Relaxed surfaces of Ca2GdO3 (P-3m1)

Miller indices refer to the conventional cell with roughly a = 3.4 Å, c = 8.4 Å. A slab's termination, or an adsorbate's site, needn't be the most stable one. Unless it was free, the lattice is the bulk crystal's, which may come from another functional.

A (10-12) slab with N added as an adsorbate (Ca16Gd8NO24, net moment 0.7 μB), relaxed in RPBE with the first 24 atoms held:
49
Lattice="6.9124 0 0 0 10.4632 0 0 0 22.7893" pbc="T T F"
Ca 3.45 6.952 6.417
Ca 6.906 6.952 6.417
Gd 3.447 0.019 6.473
Gd 6.903 0.019 6.473
Ca 3.453 3.559 6.464
Ca 6.909 3.559 6.464
O 1.723 5.228 6.503
O 5.179 5.228 6.503
O 1.724 8.802 6.537
O 5.181 8.802 6.537
O 1.719 1.688 6.56
O 5.175 1.688 6.56
O 3.452 0.077 8.838
O 6.908 0.077 8.838
O 3.446 6.967 8.799
O 6.902 6.967 8.799
Ca 1.726 1.823 8.939
Ca 5.182 1.823 8.939
O 3.454 3.521 8.891
O 6.91 3.521 8.891
Ca 1.726 5.273 8.889
Ca 5.182 5.273 8.889
Gd 1.719 8.709 8.974
Gd 5.175 8.709 8.974
O 1.724 5.382 11.245
O 5.178 5.384 11.248
O 5.179 8.655 11.239
O 1.724 8.705 11.305
O 1.725 1.786 11.422
O 5.18 1.758 11.428
Ca 6.903 3.513 11.549
Ca 3.466 0.08 11.596
Ca 6.893 0.079 11.597
Ca 3.461 3.515 11.553
Gd 3.449 6.95 11.559
Gd 6.908 6.948 11.554
O 0.102 7.214 13.708
O 3.342 7.211 13.715
O 0.057 0.064 13.865
O 3.391 0.065 13.865
O 3.491 3.371 13.871
O 6.872 3.365 13.863
Ca 5.181 1.73 14.007
Ca 1.725 1.839 14.006
Ca 1.723 8.902 14.103
Ca 5.181 8.284 14.621
Gd 3.455 5.343 15.022
Gd 6.907 5.34 15.006
N 5.182 6.213 15.813

A (10-12) slab with N added as an adsorbate (Ca16Gd8NO24, net moment 1.1 μB), relaxed in RPBE with the first 24 atoms held:
49
Lattice="6.9124 0 0 0 10.4632 0 0 0 22.7893" pbc="T T F"
Ca 3.45 6.952 6.417
Ca 6.906 6.952 6.417
Gd 3.447 0.019 6.473
Gd 6.903 0.019 6.473
Ca 3.453 3.559 6.464
Ca 6.909 3.559 6.464
O 1.723 5.228 6.503
O 5.179 5.228 6.503
O 1.724 8.802 6.537
O 5.181 8.802 6.537
O 1.719 1.688 6.56
O 5.175 1.688 6.56
O 3.452 0.077 8.838
O 6.908 0.077 8.838
O 3.446 6.967 8.799
O 6.902 6.967 8.799
Ca 1.726 1.823 8.939
Ca 5.182 1.823 8.939
O 3.454 3.521 8.891
O 6.91 3.521 8.891
Ca 1.726 5.273 8.889
Ca 5.182 5.273 8.889
Gd 1.719 8.709 8.974
Gd 5.175 8.709 8.974
O 1.724 5.383 11.245
O 5.179 5.384 11.248
O 5.19 8.697 11.347
O 1.723 1.769 11.382
O 5.181 1.778 11.38
O 1.715 8.707 11.354
Ca 3.462 0.097 11.496
Ca 6.897 0.096 11.496
Ca 3.452 3.527 11.479
Ca 6.906 3.526 11.487
Gd 3.451 6.961 11.536
Gd 6.91 6.949 11.56
O 0.018 7.238 13.744
O 3.432 7.256 13.718
O 3.459 0.017 13.796
O 6.901 0.016 13.798
O 0.007 3.333 13.779
O 3.437 3.319 13.762
Ca 1.722 1.806 13.906
Ca 5.177 1.843 13.958
Ca 1.724 8.845 13.999
Ca 5.18 8.782 14.071
Gd 3.437 5.26 14.936
Gd 0 5.255 14.996
N 5.163 5.329 16.01
